Relaxed surfaces of ScZr4N4 (C2/m)

Miller indices refer to the conventional cell with roughly a = 10.8 Å, b = 3.2 Å, c = 7.9 Å, beta = 119.5°. A slab's termination, or an adsorbate's site, needn't be the most stable one. Unless it was free, the lattice is the bulk crystal's, which may come from another functional.

A (31-1) slab (20 N, 5 Sc and 20 Zr atoms), relaxed in r2SCAN:
45
Lattice="7.1758 0 0 2.1442 6.9373 0 0 0 26.6486" pbc="T T F"
Zr 2.604 0.12 7.548
N 2.634 2.181 7.789
Zr 2.743 4.328 8.154
N 2.798 6.736 8.237
Sc 0.663 2.055 8.68
N 7.922 4.336 8.818
Zr 7.952 6.633 9.032
N 5.769 1.963 9.284
Zr 5.809 4.149 9.479
Zr 3.595 1.881 9.781
N 3.562 4.167 10.133
Zr 3.59 6.464 10.45
N 1.424 1.819 10.706
Sc 1.456 4.066 10.961
N 8.63 6.378 11.152
Zr 6.497 1.746 11.453
N 6.49 4.005 11.62
Zr 6.528 6.207 11.948
Zr 4.289 4.009 12.258
N 4.32 6.227 12.587
Zr 2.18 1.544 12.854
N 2.173 3.86 13.061
Sc 2.196 6.135 13.324
N 7.25 1.473 13.588
Zr 7.244 3.789 13.795
N 7.247 6.043 14.062
Zr 5.134 1.324 14.391
Zr 5.039 6.063 14.701
N 2.933 1.328 15.029
Zr 2.926 3.587 15.195
N 2.937 5.892 15.497
Sc 0.791 1.267 15.688
N 7.999 3.514 15.943
Zr 7.977 5.806 16.198
N 5.861 1.165 16.515
Zr 5.828 3.452 16.868
Zr 3.614 1.184 17.169
N 3.654 3.37 17.365
Zr 3.615 5.638 17.617
N 1.502 0.996 17.831
Sc 1.585 3.278 17.969
N 8.769 5.534 18.411
Zr 6.68 1.005 18.495
N 6.789 3.152 18.859
Zr 6.819 5.212 19.101

A (51-3) slab (24 N, 6 Sc and 24 Zr atoms), relaxed in r2SCAN:
54
Lattice="7.1758 0 0 -0.7836 9.7019 0 0 0 24.9298" pbc="T T F"
Zr 1.27 9.597 7.593
N -0.704 8.954 7.731
N 2.082 7.703 7.939
Zr 4.408 8.353 7.944
N 4.927 6.295 8.341
Sc -0.05 6.976 8.346
Zr 2.766 5.722 8.497
N 0.655 4.902 8.678
Zr 5.739 4.317 8.981
Zr 1.318 2.874 9.277
N 6.433 2.202 9.398
N 2.118 0.705 9.579
Zr 4.368 1.388 9.555
Sc 0.006 0.017 9.866
N 4.298 9.023 10.004
Zr 2.084 8.278 10.199
N -0.067 7.584 10.441
Zr 4.999 6.928 10.615
Zr 0.677 5.48 10.986
N 5.726 4.763 11.108
N 1.386 3.329 11.392
Zr 3.587 4.016 11.35
Sc 6.441 2.632 11.641
N 4.314 1.936 11.714
Zr 2.12 1.241 11.798
N -0.011 0.529 12.071
Zr 4.288 9.547 12.242
Zr -0.092 8.098 12.688
N 4.991 7.414 12.859
Zr 2.86 6.702 13.132
N 0.666 6.007 13.216
Sc 5.715 5.311 13.289
N 3.594 4.614 13.538
Zr 1.393 3.927 13.579
N 6.43 3.18 13.822
Zr 4.303 2.462 13.944
Zr -0.019 1.015 14.315
N 5.047 0.359 14.489
Zr 2.112 9.367 14.73
N -0.102 8.622 14.926
Sc 4.974 7.926 15.063
Zr 0.611 6.555 15.375
N 2.862 7.238 15.351
N 5.722 5.741 15.531
Zr 3.661 5.068 15.652
Zr 6.417 3.626 15.948
N 4.324 3.041 16.251
Zr 2.214 2.221 16.433
Sc 5.03 0.967 16.584
N 0.053 1.648 16.589
N 2.898 0.24 16.991
Zr -0.212 9.292 16.986
N 4.9 8.691 17.199
Zr 2.926 8.048 17.337

A (31-3) slab (24 N, 6 Sc and 24 Zr atoms), relaxed in r2SCAN:
54
Lattice="7.2612 0 0 2.221 8.2199 0 0 0 26.4668" pbc="T T F"
Zr 5.999 4.334 7.547
N 7.986 4.968 7.72
Zr 2.79 5.539 7.942
N 5.144 6.186 8.084
Sc 7.309 6.914 8.396
N 2.263 7.569 8.379
Zr 4.454 8.157 8.714
N 4.353 0.721 8.758
Zr 6.44 1.32 8.902
Zr 3.794 2.744 9.435
N 5.872 3.514 9.558
Zr 7.991 4.183 9.836
N 2.936 4.882 9.973
Sc 5.139 5.539 10.262
N 7.307 6.216 10.449
Zr 2.23 6.947 10.671
N 4.431 7.612 10.787
Zr 4.373 0.09 10.994
Zr 1.564 1.513 11.493
N 3.686 2.202 11.624
Zr 5.848 2.893 11.797
N 8.061 3.535 12.065
Sc 2.963 4.233 12.205
N 5.142 4.897 12.426
Zr 7.363 5.576 12.649
N 2.258 6.264 12.828
Zr 4.38 6.971 12.922
Zr 6.656 0.155 13.544
N 1.516 0.862 13.638
Zr 3.673 1.55 13.817
N 5.894 2.23 14.041
Sc 0.811 2.893 14.262
N 2.975 3.591 14.402
Zr 5.188 4.233 14.669
N 7.35 4.924 14.843
Zr 2.21 5.613 14.973
Zr 6.662 7.036 15.473
N 8.826 7.734 15.68
Zr 1.544 0.179 15.796
N 3.729 0.91 16.017
Sc 5.897 1.587 16.205
N 0.838 2.244 16.494
Zr 3.044 2.943 16.63
N 5.164 3.612 16.909
Zr 7.241 4.382 17.032
Zr 4.595 5.806 17.565
N 6.683 6.405 17.709
Zr 8.803 7.189 17.752
Sc 3.727 0.212 18.07
N 3.733 7.777 18.088
N 5.892 0.94 18.383
Zr 0.984 1.587 18.524
N 3.049 2.158 18.747
Zr 5.036 2.792 18.92

A (20-5) slab (28 N, 7 Sc and 28 Zr atoms), relaxed in r2SCAN:
63
Lattice="3.241 0 0 -1.6205 23.9658 0 0 0 29.6157" pbc="T T F"
Zr 0 5.178 7.773
N 1.621 6.477 8.512
Zr 1.621 10.567 9.108
N 0 3.982 9.358
Zr 0 7.724 9.488
N 0 11.768 9.985
Sc 1.621 5.154 10.346
N 1.621 9.115 10.603
Zr 0 15.807 10.65
Zr 0 2.574 10.906
Zr 1.621 12.964 11.01
N 0 6.423 11.283
N 1.621 16.987 11.573
Sc 0 10.314 11.753
N 1.621 3.635 11.921
N 0 14.326 12.125
Zr 1.621 20.987 12.217
Zr 1.621 7.679 12.301
Zr 0 18.155 12.62
N 1.621 11.568 12.726
Zr 0 4.848 12.963
N 0 22.152 13.125
Sc 1.621 15.503 13.29
N 0 8.812 13.395
Zr 1.621 2.221 13.696
N 1.621 19.46 13.727
Zr 0 12.828 13.772
Zr 1.621 23.315 14.189
N 0 16.754 14.33
Zr 1.621 10.009 14.414
N 0 3.404 14.744
Sc 0 20.674 14.808
N 1.621 13.978 14.872
Zr 0 7.373 15.201
N 1.621 0.627 15.285
Zr 1.621 18.033 15.426
Zr 1.621 4.554 15.844
Zr 0 15.161 15.92
N 1.621 21.887 15.888
N 1.621 8.57 16.221
Sc 0 1.878 16.325
N 0 19.195 16.49
Zr 1.621 12.534 16.653
N 0 5.814 16.89
Zr 0 23.193 16.996
Zr 0 9.703 17.315
Zr 1.621 20.36 17.398
N 1.621 3.055 17.491
N 0 13.747 17.694
Sc 1.621 7.068 17.863
N 0 0.395 18.042
N 1.621 10.958 18.333
Zr 0 4.418 18.606
Zr 1.621 14.808 18.71
Zr 1.621 1.574 18.966
N 0 8.267 19.012
Sc 0 12.228 19.269
N 1.621 5.614 19.63
Zr 1.621 9.658 20.127
N 1.621 13.4 20.258
Zr 0 6.815 20.507
N 0 10.905 21.103
Zr 1.621 12.204 21.843
